Relaxed surfaces of SnCd14Te16 (Cm)

Miller indices refer to the conventional cell with roughly a = 12.9 Å, b = 18.3 Å, c = 11.2 Å, beta = 125.3°. A slab's termination, or an adsorbate's site, needn't be the most stable one. Unless it was free, the lattice is the bulk crystal's, which may come from another functional.

A (110) slab (28 Cd, 2 Sn and 32 Te atoms), relaxed in r2SCAN+rVV10 with the first 31 atoms held:
62
Lattice="11.1806 0 0 -3.715 10.5395 0 0 0 30.7781" pbc="T T F"
Cd 7.448 6.391 11.706
Cd 3.654 9.215 11.818
Te 6.558 9.207 11.837
Te 6.494 1.326 11.884
Te 2.827 3.942 11.866
Cd 0.03 3.981 11.924
Te -0.923 6.621 11.886
Cd 3.659 1.249 12.027
Te 6.522 5.231 14.1
Te 2.803 7.885 14.146
Cd 0.188 0.026 14.154
Te 10.249 2.617 14.169
Cd 3.706 5.231 14.227
Cd -0.042 8.074 14.161
Cd 7.425 2.53 14.308
Te 2.916 0.189 14.452
Cd 7.455 6.614 16.34
Cd 3.766 9.395 16.326
Te 6.158 1.276 16.428
Cd 0.098 3.959 16.437
Te -0.915 6.574 16.423
Te 6.555 9.256 16.421
Te 2.938 3.698 16.506
Te 2.938 0.141 18.401
Cd 7.425 2.442 18.57
Te 10.235 2.599 18.675
Te 6.506 5.248 18.719
Sn 3.697 5.272 18.651
Te 2.784 7.918 18.684
Cd -0.164 8.009 18.734
Cd -3.521 10.52 18.739
Te 2.994 4.07 7.033
Te 6.569 1.417 7.073
Te -1.303 6.45 7.154
Te 6.677 9.232 7.309
Cd 0.378 4.43 7.655
Cd 3.954 1.664 7.875
Cd 4 9.631 7.933
Te 6.673 5.404 9.262
Cd -0.137 7.59 9.311
Sn 11.139 0.012 9.516
Cd 7.257 2.701 9.495
Cd 3.916 5.185 9.488
Te 10.232 2.658 9.568
Te 2.709 7.806 9.578
Te -0.947 10.414 9.673
Cd 3.622 1.036 20.918
Te 6.481 1.269 20.977
Cd -0.106 3.857 21.033
Te 2.804 3.908 20.96
Te -0.978 6.552 21.001
Te 6.513 9.19 20.973
Cd 3.693 9.151 21.148
Cd 7.376 6.519 21.194
Cd 0.262 0.376 22.746
Cd 7.747 2.96 22.742
Cd 4.01 5.663 22.783
Cd 0.238 8.301 22.76
Te 2.909 0.207 23.506
Te -0.792 2.8 23.542
Te 6.61 5.336 23.61
Te 2.865 8.026 23.584

A (11-1) slab (28 Cd, 2 Sn and 32 Te atoms), relaxed in r2SCAN+rVV10 with the first 31 atoms held:
62
Lattice="11.1806 0 0 3.7349 10.5537 0 0 0 30.7209" pbc="T T F"
Te 6.494 2.655 12.026
Cd 11.279 7.915 12.026
Sn 14.878 10.489 11.998
Te 10.249 5.279 12.052
Te 6.506 10.535 12.053
Cd 3.659 2.74 12.164
Cd 7.425 5.356 12.197
Te 2.938 7.844 12.287
Cd 7.369 1.271 14.287
Te 10.273 1.284 14.304
Cd 11.368 3.969 14.288
Te 2.916 4.309 14.295
Te 6.158 6.564 14.344
Te 10.235 9.171 14.324
Cd 7.425 9.002 14.407
Te 2.938 7.703 16.314
Cd 3.673 2.728 16.448
Cd 7.481 5.263 16.388
Te 2.791 0.031 16.566
Te 6.518 2.62 16.604
Te 10.27 5.276 16.557
Cd 11.374 7.916 16.622
Cd 3.718 10.313 16.676
Cd 11.17 3.883 18.803
Te 6.499 6.565 18.847
Cd 3.551 6.654 18.793
Te 10.237 1.252 18.878
Cd 7.421 1.361 18.942
Te 2.8 3.935 18.878
Te 10.277 9.226 18.876
Cd 7.48 9.296 18.871
Te 6.648 2.495 7.175
Te 10.33 5.103 7.171
Te 2.874 7.744 7.217
Te 6.652 10.471 7.156
Cd 4.041 10.119 7.928
Cd 4.012 2.32 7.999
Cd 7.7 4.914 8.009
Cd 11.406 7.519 7.98
Cd 7.381 9.27 9.585
Te 10.235 1.344 9.716
Cd 7.318 1.396 9.662
Cd 11.152 4.123 9.666
Cd 3.649 6.748 9.737
Te 2.787 4.025 9.779
Te 6.489 6.614 9.796
Te 10.217 9.253 9.77
Te 2.568 0.072 21.036
Sn 7.412 4.907 21.039
Te 10.264 5.337 21.131
Te 13.914 7.974 21.141
Cd 3.859 2.597 21.219
Cd 11.093 8.096 21.329
Cd 10.918 0.161 21.467
Te 6.661 2.085 21.624
Cd 7.738 8.909 22.648
Cd 4.022 6.169 22.763
Cd 11.503 3.465 22.959
Te 10.212 9.97 23.194
Te 6.76 6.403 23.379
Te 2.979 3.805 23.63
Te 10.018 1.361 23.715

A (001) slab (28 Cd, 2 Sn and 32 Te atoms), relaxed in r2SCAN+rVV10 with the first 31 atoms held:
62
Lattice="11.1806 0 0 -3.7307 10.5398 0 0 0 30.5304" pbc="T T F"
Cd 3.69 1.288 11.522
Cd -0.017 3.908 11.522
Te 6.653 9.412 11.582
Te 6.5 1.3 11.71
Te -0.943 6.562 11.71
Te 2.791 3.949 11.812
Cd 7.421 6.671 11.773
Cd 3.813 9.222 11.773
Te 2.771 0.018 14.029
Te -0.908 2.618 14.029
Cd 7.369 2.597 14.026
Te 6.518 5.278 14.033
Cd -0.011 7.813 14.026
Te 2.8 7.905 14.033
Sn 7.412 10.486 14.016
Cd 3.673 5.197 14.205
Te 6.499 9.195 16.326
Te 6.494 1.333 16.357
Cd 3.659 1.495 16.361
Cd 0.188 3.948 16.361
Cd 7.481 6.415 16.43
Te -0.911 6.567 16.357
Cd 3.551 9.193 16.43
Te 2.916 4.125 16.652
Te 2.827 0.012 18.615
Te -0.932 2.669 18.615
Cd 7.425 2.834 18.608
Te 6.158 5.296 18.579
Te 2.938 7.572 18.579
Cd 0.194 7.945 18.608
Cd 0.03 0.043 18.678
Te 6.562 1.459 6.982
Te 2.868 4.057 6.977
Te -0.814 6.672 6.982
Te 6.753 9.555 7.257
Cd 3.93 1.623 7.832
Cd 0.219 4.246 7.832
Cd 7.753 7.082 7.808
Cd 4.089 9.672 7.808
Cd 7.549 2.62 9.335
Cd -0.049 7.991 9.335
Te 10.346 2.285 9.439
Cd 3.672 5.195 9.382
Te -1.298 10.515 9.439
Te 6.514 5.266 9.516
Te 2.791 7.898 9.516
Te 2.953 4.178 20.464
Te 6.529 1.276 20.836
Cd 7.355 6.49 20.775
Te -0.976 6.58 20.836
Cd 3.664 9.099 20.775
Cd 3.684 1.468 20.925
Cd 0.155 3.963 20.925
Te 6.508 9.208 20.911
Cd 0.327 0.462 22.599
Cd 7.789 3.035 22.557
Cd 0.263 8.355 22.557
Sn 3.616 5.116 23.043
Te 6.466 5.398 23.268
Te 2.931 7.897 23.268
Te 2.974 0.254 23.369
Te -0.753 2.889 23.369

A (010) slab (56 Cd, 4 Sn and 64 Te atoms), relaxed in r2SCAN+rVV10:
124
Lattice="11.1951 0 0 -3.7254 21.065 0 0 0 32.6402" pbc="T T F"
Sn 11.014 0.023 6.654
Te 2.601 0.02 6.816
Te 2.631 15.718 6.922
Te 6.62 18.25 7.066
Te -1.751 13.487 7.654
Cd 3.974 18.014 7.768
Cd 0.057 15.619 7.925
Te 2.961 3.845 9.115
Te -0.833 9.152 9.147
Te 2.728 11.676 9.095
Te 7.158 14.251 9.063
Te 6.622 6.483 9.22
Cd -0.319 20.131 9.203
Cd 3.107 14.358 9.309
Te 10.4 1.272 9.376
Cd 7.549 17.084 9.433
Te 2.621 19.83 9.401
Cd -0.096 11.833 9.507
Te -0.881 17.387 9.803
Cd 7.736 1.069 9.99
Cd 0.383 3.755 10.012
Cd 3.987 6.248 10.027
Cd 7.76 8.892 9.966
Cd 3.625 10.727 11.549
Cd 3.602 2.742 11.615
Cd 7.508 5.31 11.585
Cd -0.058 8.258 11.664
Te 6.497 10.611 11.735
Cd 7.633 13.216 11.665
Te 2.998 15.845 11.689
Te 6.485 18.389 11.723
Te 2.825 0.048 11.792
Te 6.462 2.704 11.81
Te -0.89 5.436 11.771
Te 2.807 8.008 11.78
Cd 3.618 18.659 11.795
Cd -3.704 21.007 11.777
Te -0.78 13.177 11.891
Cd 0.196 15.794 11.862
Cd 7.459 1.224 13.999
Te 10.27 1.369 14.039
Te 2.758 4.062 13.991
Te 6.54 6.646 14.034
Cd 7.681 9.398 13.996
Te 2.903 11.862 14.047
Te 6.567 14.519 13.963
Cd -0.082 4.05 14.101
Cd 0.107 11.643 14.05
Cd 3.729 14.525 14.102
Te -0.891 17.186 14.109
Cd 7.374 17.221 14.149
Cd 0.254 19.911 14.065
Cd 3.638 6.758 14.183
Te -0.792 9.048 14.241
Te 2.977 19.643 14.311
Te 2.771 0.048 16.32
Cd 3.579 2.736 16.32
Te 6.495 2.701 16.32
Sn 7.506 5.322 16.32
Te -0.939 5.609 16.32
Te 2.411 7.966 16.32
Cd 3.778 10.381 16.32
Te 6.591 10.558 16.32
Te -0.89 13.185 16.32
Cd 7.399 13.248 16.32
Sn 0.114 15.799 16.32
Te 2.869 16.119 16.32
Te 6.2 18.442 16.32
Cd 7.397 20.955 16.32
Te 2.977 19.643 18.329
Te -0.792 9.048 18.4
Cd -0.082 4.05 18.539
Cd 3.638 6.758 18.457
Cd 3.729 14.525 18.539
Te -0.891 17.186 18.531
Cd 7.374 17.221 18.491
Cd 7.459 1.224 18.641
Te 10.27 1.369 18.601
Te 2.758 4.062 18.649
Te 6.54 6.646 18.606
Cd 7.681 9.398 18.644
Cd 0.107 11.643 18.59
Te 2.903 11.862 18.593
Cd 0.254 19.911 18.576
Te 6.567 14.519 18.677
Te -0.78 13.177 20.749
Te 2.825 0.048 20.848
Te 6.462 2.704 20.83
Cd 0.196 15.794 20.778
Cd 3.618 18.659 20.845
Te -0.89 5.436 20.87
Te 2.807 8.008 20.86
Te 6.497 10.611 20.905
Te 6.485 18.389 20.917
Cd -3.704 21.007 20.863
Cd 3.602 2.742 21.025
Cd -0.058 8.258 20.976
Cd 7.633 13.216 20.975
Te 2.998 15.845 20.951
Cd 7.508 5.31 21.056
Cd 3.625 10.727 21.091
Cd 7.736 1.069 22.65
Cd 0.383 3.755 22.628
Cd 3.987 6.248 22.613
Cd 7.76 8.892 22.674
Te -0.881 17.387 22.838
Cd -0.096 11.833 23.133
Cd 7.549 17.084 23.208
Te 2.621 19.83 23.24
Te 10.4 1.272 23.264
Cd 3.107 14.358 23.332
Te 6.622 6.483 23.42
Cd -0.319 20.131 23.437
Te 2.961 3.845 23.525
Te -0.833 9.152 23.493
Te 2.728 11.676 23.545
Te 7.158 14.251 23.578
Cd 0.057 15.619 24.716
Cd 3.974 18.014 24.872
Te -1.751 13.487 24.986
Te 6.62 18.25 25.574
Te 2.631 15.718 25.718
Te 2.601 0.02 25.824
Sn 11.014 0.023 25.986
